Relaxed structures from a DFT study of the gas-phase reaction HfI4 + Si(O)(OSiH3)2 → Hf(OSiI(OSiH3)2)I3; second reactant: a molecular model of a silanone, surface modeled: silica

They can include metastable forms and fragments. Learned potentials proposed many of the starting structures.

A free molecule (6 H, 1 Hf, 4 I, 3 O and 3 Si atoms, singlet), relaxed in ωB97X-D3(BJ):
17
pbc="F F F"
Hf -2.339 -0.834 -1.775
I -3.594 0.618 -3.614
I -4.019 -1.729 0.072
I -0.999 -2.85 -2.87
O -1.057 0.257 -0.886
Si 0.153 0.45 0.183
I -0.834 0.659 2.377
O 1.102 -0.854 0.162
Si 0.92 -2.398 0.727
H 1.663 -3.303 -0.178
H -0.524 -2.748 0.733
H 1.461 -2.483 2.104
O 0.991 1.772 -0.172
Si 1.627 3.076 0.62
H 2.486 3.794 -0.348
H 0.531 3.958 1.087
H 2.432 2.616 1.778

The reactants' complex (6 H, 1 Hf, 4 I, 3 O and 3 Si atoms, singlet), relaxed in ωB97X-D3(BJ):
17
pbc="F F F"
Hf -0.488 -0.126 1.675
I -2.8 0.246 2.974
I 0.807 2.1 2.381
I 0.702 -2.057 3.039
I -1.984 -1.828 -0.165
O 0.736 -1.736 -2.4
Si -0.101 -0.82 -1.53
O -0.823 0.565 -2.002
Si -1.724 1.599 -1.114
H -1.433 1.351 0.343
H -3.172 1.371 -1.282
H -1.315 2.993 -1.374
O 0.731 -0.35 -0.096
Si 2.407 -0.773 -0.131
H 2.991 -0.129 -1.321
H 2.938 -0.169 1.107
H 2.529 -2.239 -0.105
